Relaxed crystal structures

BaMgSbF (P4/nmm), relaxed in r2SCAN+rVV10:
{"group": "P4/nmm", "origin": 2, "cell": {"a": 4.59, "c": 9.728}, "sites": [["Ba", "2c", 0.25, 0.25, 0.1386], ["Mg", "2b", 0.75, 0.25, 0.5], ["Sb", "2c", 0.25, 0.25, 0.6772], ["F", "2a", 0.75, 0.25, 0]]}

IrSbS (P213), relaxed in r2SCAN+rVV10:
{"group": "P2_13", "cell": {"a": 6.057}, "sites": [["Ir", "4a", 0.9875, 0.9875, 0.9875], ["Sb", "4a", 0.6225, 0.6225, 0.6225], ["S", "4a", 0.3836, 0.3836, 0.3836]]}

IrSbS (Pca21), relaxed in r2SCAN+rVV10:
{"group": "Pca2_1", "cell": {"a": 6.062, "b": 6.051, "c": 6.063}, "sites": [["Ir", "4a", 0.99, 0.2659, 0.005], ["Sb", "4a", 0.6198, 0.8657, 0.6217], ["S", "4a", 0.382, 0.6265, 0.3841]]}

Ir2SbAsS2 (P21), relaxed in r2SCAN+rVV10:
{"group": "P2_1", "cell": {"a": 5.937, "b": 5.93, "c": 5.933, "beta": 91.37}, "sites": [["Ir", "2a", 0.2534, 0.003, 0.9883], ["Ir", "2a", 0.7328, 0.0163, 0.5003], ["Sb", "2a", 0.8719, 0.6282, 0.622], ["As", "2a", 0.1383, 0.6248, 0.1164], ["S", "2a", 0.6273, 0.3913, 0.382], ["S", "2a", 0.3665, 0.3941, 0.8865]]}

OsSbS (P21/c), relaxed in r2SCAN+rVV10:
{"group": "P2_1/c", "cell": {"a": 6.228, "b": 6.153, "c": 6.237, "beta": 111.51}, "sites": [["Os", "4e", 0.2955, 0.0133, 0.3023], ["Sb", "4e", 0.1492, 0.6296, 0.3721], ["S", "4e", 0.3531, 0.3676, 0.1807]]}

Ir2SbAsS2 (R3), relaxed in r2SCAN+rVV10:
{"group": "R3", "cell": {"a": 8.386, "c": 20.549}, "sites": [["Ir", "3a", 0, 0, 0.9905], ["Ir", "3a", 0, 0, 0.4969], ["Ir", "9b", 0.8261, 0.1622, 0.1676], ["Ir", "9b", 0.8294, 0.1497, 0.6638], ["Sb", "3a", 0, 0, 0.3064], ["Sb", "9b", 0.2468, -0.0081, 0.061], ["As", "3a", 0, 0, 0.8091], ["As", "9b", 0.2459, 0.9938, 0.5614], ["S", "3a", 0, 0, 0.1876], ["S", "3a", 0, 0, 0.6924], ["S", "9b", 0.0834, 0.6705, 0.102], ["S", "9b", 0.0963, 0.6901, 0.5987]]}

CsCaSb (P4/nmm), relaxed in r2SCAN+rVV10:
{"group": "P4/nmm", "origin": 2, "cell": {"a": 5.41, "c": 8.735}, "sites": [["Cs", "2c", 0.25, 0.25, 0.6334], ["Ca", "2a", 0.75, 0.25, 0], ["Sb", "2c", 0.25, 0.25, 0.187]]}

CsSrSb (P4/nmm), relaxed in r2SCAN+rVV10:
{"group": "P4/nmm", "origin": 2, "cell": {"a": 5.675, "c": 8.8}, "sites": [["Cs", "2c", 0.25, 0.25, 0.63], ["Sr", "2a", 0.75, 0.25, 0], ["Sb", "2c", 0.25, 0.25, 0.1955]]}

CsMgSb (P4/nmm), relaxed in r2SCAN+rVV10:
{"group": "P4/nmm", "origin": 2, "cell": {"a": 4.907, "c": 8.89}, "sites": [["Cs", "2c", 0.25, 0.25, 0.6406], ["Mg", "2a", 0.75, 0.25, 0], ["Sb", "2c", 0.25, 0.25, 0.179]]}

Cs2Ca2SbAs (Pmma), relaxed in r2SCAN+rVV10:
{"group": "Pmma", "cell": {"a": 7.491, "b": 7.478, "c": 8.47}, "sites": [["Cs", "2e", 0.25, 0, 0.6432], ["Cs", "2f", 0.25, 0.5, 0.3843], ["Ca", "4g", 0, 0.2603, 0], ["Sb", "2e", 0.25, 0, 0.1939], ["As", "2f", 0.25, 0.5, 0.8322]]}
